Relaxed surfaces of MnGeCdO4 (P4122)

Miller indices refer to the conventional cell with roughly a = 6.2 Å, c = 8.7 Å. A slab's termination, or an adsorbate's site, needn't be the most stable one. Unless it was free, the lattice is the bulk crystal's, which may come from another functional.

A (001) slab (16 Cd, 16 Ge, 16 Mn and 64 O atoms), relaxed in r2SCAN+rVV10+U:
112
Lattice="8.8374 0 0 0 8.8374 0 0 0 31.3522" pbc="T T F"
Cd 5.94 0.889 7.667
O 3.602 0.73 7.834
O 7.899 1.69 7.84
O 7.564 5.161 8.02
O 3.483 6.136 8.115
Mn 1.136 1.275 8.244
Mn 5.497 5.508 8.235
O 5.834 3.303 8.329
Ge 7.715 3.427 8.443
Ge 3.325 7.875 8.434
O 0.828 3.385 8.521
O 5.499 7.776 8.478
O 1.509 8.109 8.461
Cd 0 6.615 9.025
Cd 4.227 2.243 9.425
O 3.636 7.836 10.244
O 7.9 3.257 10.277
Mn 3.24 5.599 10.27
O 1.006 1.518 10.394
Ge 1.046 3.416 10.363
O 2.909 3.516 10.386
O 5.386 5.899 10.383
Ge 5.602 7.759 10.352
O 7.47 7.828 10.361
Mn 7.795 1.079 10.488
O 5.588 0.899 10.551
O 1.016 5.342 10.567
Cd 2.12 8.83 11.449
Cd 6.537 4.453 11.477
O 1.072 3.561 12.272
O 5.549 7.959 12.263
Ge 5.499 1.053 12.484
O 5.39 2.917 12.461
Mn 3.281 3.306 12.522
O 2.935 5.415 12.483
Ge 1.065 5.492 12.478
O 0.993 7.354 12.501
Mn 7.733 7.683 12.518
O 7.376 0.968 12.577
O 3.562 1.061 12.687
O 7.97 5.491 12.722
Cd 4.435 6.571 13.518
Cd 0.036 2.172 13.573
O 5.316 1.061 14.393
O 0.906 5.473 14.397
O 1.518 0.963 14.565
Ge 3.386 1.048 14.6
Mn 5.584 3.271 14.621
O 5.931 5.387 14.561
Ge 7.809 5.47 14.623
Mn 1.168 7.681 14.641
O 3.469 2.921 14.655
O 7.897 7.336 14.68
O 7.784 3.539 14.842
O 3.378 7.954 14.821
Cd 6.712 0.001 15.667
Cd 2.293 4.418 15.685
O 3.366 0.88 16.51
O 7.796 5.302 16.532
Mn 1.165 1.147 16.731
O 7.887 1.497 16.697
Mn 5.586 5.576 16.711
O 3.478 5.921 16.673
Ge 3.39 7.786 16.73
Ge 7.805 3.371 16.752
O 5.937 3.455 16.787
O 1.513 7.869 16.791
O 0.897 3.357 16.959
O 5.325 7.783 16.955
Cd 4.455 2.246 17.779
Cd 0.016 6.685 17.834
O 3.551 7.765 18.63
O 7.981 3.357 18.665
Mn 7.7 1.113 18.83
O 2.957 3.45 18.776
Mn 3.314 5.573 18.834
O 0.971 1.502 18.891
Ge 1.081 3.366 18.868
O 5.412 5.902 18.852
Ge 5.484 7.764 18.874
O 7.354 7.841 18.869
O 5.491 0.858 19.08
O 1.131 5.297 19.089
Cd 6.539 4.426 19.903
Cd 2.118 8.803 19.875
O 1.169 3.52 20.801
O 5.435 7.914 20.785
Mn 3.377 3.339 20.865
O 7.328 0.902 20.967
Ge 5.465 1.003 20.989
O 5.424 2.9 20.959
O 3.051 5.428 20.991
Ge 1.183 5.497 21.001
O 0.967 7.357 20.969
O 3.481 1.162 21.075
O 8.055 5.42 21.108
Mn 7.658 7.657 21.082
Cd 8.645 2.175 21.928
Cd 4.419 6.641 22.327
O 5.246 1.034 22.831
Ge 3.296 0.992 22.909
O 5.927 5.147 22.891
Ge 7.743 5.382 22.918
O 1.08 5.48 22.874
O 1.415 1.116 23.023
Mn 5.554 3.143 23.108
Mn 1.078 7.748 23.117
O 7.902 7.12 23.237
O 3.145 8.095 23.332
O 3.48 2.728 23.512
O 8.02 3.689 23.519
Cd 1.521 3.53 23.686

A (001) slab (16 Cd, 16 Ge, 16 Mn and 64 O atoms), relaxed in r2SCAN+rVV10+U with the first 56 atoms held:
112
Lattice="8.8374 0 0 0 8.8374 0 0 0 30.507" pbc="T T F"
Cd 2.132 0 11.433
Cd 6.551 4.419 11.433
O 1.058 3.534 12.278
O 5.477 7.953 12.278
O 7.339 0.96 12.532
Ge 5.469 1.051 12.494
O 5.379 2.921 12.456
Mn 3.261 3.261 12.494
O 2.921 5.379 12.532
Ge 1.051 5.469 12.494
O 0.96 7.339 12.456
Mn 7.679 7.679 12.494
O 3.534 1.058 12.709
O 7.953 5.477 12.709
Cd 0 2.132 13.555
Cd 4.419 6.551 13.555
O 5.303 1.058 14.4
O 0.884 5.477 14.4
O 1.498 0.96 14.577
Ge 3.368 1.051 14.615
Mn 5.577 3.261 14.615
O 5.917 5.379 14.577
Ge 7.787 5.469 14.615
Mn 1.158 7.679 14.615
O 3.458 2.921 14.653
O 7.877 7.339 14.653
O 7.779 3.534 14.831
O 3.36 7.953 14.831
Cd 6.705 0 15.676
Cd 2.286 4.419 15.676
O 3.36 0.884 16.521
O 7.779 5.303 16.521
Mn 1.158 1.158 16.737
O 7.877 1.498 16.699
Ge 7.787 3.368 16.737
Mn 5.577 5.577 16.737
O 3.458 5.917 16.699
Ge 3.368 7.787 16.737
O 5.917 3.458 16.775
O 1.498 7.877 16.775
O 0.884 3.36 16.952
O 5.303 7.779 16.952
Cd 4.419 2.286 17.798
Cd 0 6.705 17.798
O 7.953 3.36 18.643
O 3.534 7.779 18.643
O 2.921 3.458 18.82
O 7.339 7.877 18.82
Mn 7.679 1.158 18.858
O 0.96 1.498 18.897
Ge 1.051 3.368 18.858
Mn 3.261 5.577 18.858
O 5.379 5.917 18.897
Ge 5.469 7.787 18.858
O 5.477 0.884 19.074
O 1.058 5.303 19.074
Cd 6.032 0.637 7.161
Cd 1.613 5.056 7.161
O 3.303 0.724 7.904
O 7.722 5.143 7.904
O 7.84 1.642 8.051
O 3.421 6.061 8.051
Mn 1.148 1.161 8.24
Mn 5.567 5.579 8.24
Ge 7.677 3.419 8.438
O 5.841 3.517 8.43
Ge 3.258 7.838 8.438
O 1.422 7.936 8.43
O 0.903 3.358 8.47
O 5.322 7.777 8.47
Cd 4.309 2.195 9.208
Cd 8.727 6.614 9.208
O 7.969 3.308 10.249
O 3.55 7.727 10.249
O 2.949 3.432 10.349
O 7.368 7.85 10.349
Mn 7.71 1.102 10.375
O 0.973 1.488 10.374
Ge 1.088 3.366 10.367
Mn 3.291 5.521 10.375
O 5.392 5.907 10.374
Ge 5.507 7.784 10.367
O 5.487 0.88 10.565
O 1.068 5.299 10.565
Cd 6.503 4.393 19.852
Cd 2.084 8.812 19.852
O 1.07 3.537 20.818
O 5.489 7.955 20.818
O 7.391 1.002 20.932
O 5.324 2.931 20.911
O 2.972 5.421 20.932
O 0.905 7.35 20.911
Ge 5.526 1.048 20.996
Mn 3.244 3.319 21.011
Ge 1.107 5.467 20.996
Mn 7.663 7.737 21.011
O 3.522 1.01 21.128
O 7.941 5.429 21.128
Cd 8.66 2.263 22.185
Cd 4.241 6.682 22.185
O 5.556 1.261 22.847
O 1.137 5.68 22.847
O 1.192 0.729 22.856
Ge 2.998 0.949 22.864
O 5.611 5.148 22.856
Ge 7.416 5.367 22.864
Mn 5.443 3.111 23.012
Mn 1.024 7.53 23.011
O 3.436 2.643 23.235
O 7.854 7.061 23.235
O 7.463 3.637 23.355
O 3.044 8.056 23.355

A (110) slab (16 Cd, 16 Ge, 16 Mn and 64 O atoms), relaxed in r2SCAN+rVV10+U:
112
Lattice="8.4861 0 0 0 8.8374 0 0 0 32.0548" pbc="T T F"
Cd 2.555 2.761 7.783
O 0.363 2.798 8.014
O 6.815 1.239 8.134
O 2.186 5.877 8.144
O 3.909 7.709 8.096
O 1.985 0.766 8.248
Mn 4.349 5.696 8.343
O 0.259 7.952 8.296
Mn 6.532 3.264 8.385
Ge 0.078 0.984 8.469
Ge 2.139 7.671 8.478
O 4.327 3.468 8.574
O 6.435 5.291 8.684
Cd 5.348 0.028 9.195
Cd 0.917 4.589 9.271
O 0.09 0.98 10.284
O 2.088 7.807 10.294
Ge 4.252 3.357 10.512
O 4.44 5.273 10.504
Ge 6.343 5.47 10.511
Mn 8.389 7.668 10.479
Mn 2.215 1.077 10.566
O 4.318 1.487 10.576
O 2.333 3.354 10.626
O 6.151 3.505 10.551
O 6.247 7.347 10.598
O 8.235 5.492 10.764
Cd 7.393 2.143 11.659
Cd 3.249 6.634 11.668
O 4.009 3.366 12.447
O 6.537 5.48 12.481
O 2.108 1.516 12.611
Ge 2.112 3.383 12.64
O 8.465 7.336 12.609
Mn 4.26 1.159 12.735
O 0.208 3.535 12.676
O 1.877 5.298 12.667
Ge 8.446 5.471 12.684
Mn 6.322 7.686 12.727
O 6.38 0.953 13.117
O 4.186 7.895 13.117
Cd 1.046 8.831 13.734
Cd 5.278 4.406 13.886
O 2.165 3.471 14.52
O 8.421 5.369 14.545
Mn 0.002 3.263 14.887
Mn 2.105 5.564 14.889
O 4.445 0.889 14.97
Ge 6.348 1.047 14.983
Ge 4.231 7.794 14.981
O 6.132 7.955 14.97
O 8.258 1.061 15.141
O 6.316 2.919 15.056
O 4.269 5.92 15.056
O 2.323 7.774 15.142
Cd 3.157 2.28 16.021
Cd 7.4 6.558 16.034
O 6.566 1.063 16.913
O 4.015 7.776 16.914
O 0.026 2.917 16.999
O 2.073 5.918 16.999
O 1.889 0.883 17.085
Ge 8.474 1.043 17.074
Ge 2.105 7.791 17.071
O 0.202 7.949 17.085
Mn 6.348 3.273 17.166
Mn 4.245 5.575 17.168
O 4.178 3.469 17.51
O 6.408 5.367 17.535
Cd 1.035 4.432 18.169
Cd 5.289 0.006 18.32
O 8.429 0.942 18.937
O 2.137 7.884 18.938
Mn 2.079 1.152 19.328
Mn 0.017 7.678 19.319
O 4.222 1.501 19.445
Ge 4.203 3.367 19.37
O 6.12 3.54 19.387
O 4.451 5.303 19.379
Ge 6.355 5.454 19.415
O 6.351 7.322 19.443
O 2.293 3.358 19.573
O 8.252 5.472 19.607
Cd 7.492 2.204 20.387
Cd 3.15 6.694 20.395
O 3.992 3.346 21.291
O 6.576 5.483 21.429
O 2.004 1.491 21.456
Ge 2.1 3.368 21.543
O 1.907 5.333 21.504
Ge 0.009 5.481 21.542
O 0.075 7.351 21.479
Mn 6.458 7.761 21.488
Mn 4.146 1.169 21.576
O 0.197 3.564 21.551
O 6.331 1.03 21.761
O 4.333 7.857 21.771
Cd 5.16 4.249 22.784
Cd 1.105 8.81 22.86
O 2.192 3.546 23.371
O 0.084 5.369 23.48
Ge 6.382 1.167 23.577
Ge 4.321 7.854 23.586
Mn 0.106 3.142 23.711
Mn 2.289 5.573 23.67
O 4.502 0.886 23.758
O 6.228 8.071 23.807
O 6.429 2.961 23.91
O 2.572 7.599 23.921
O 8.152 1.129 23.959
O 4.606 6.039 24.04
Cd 6.798 6.076 24.272
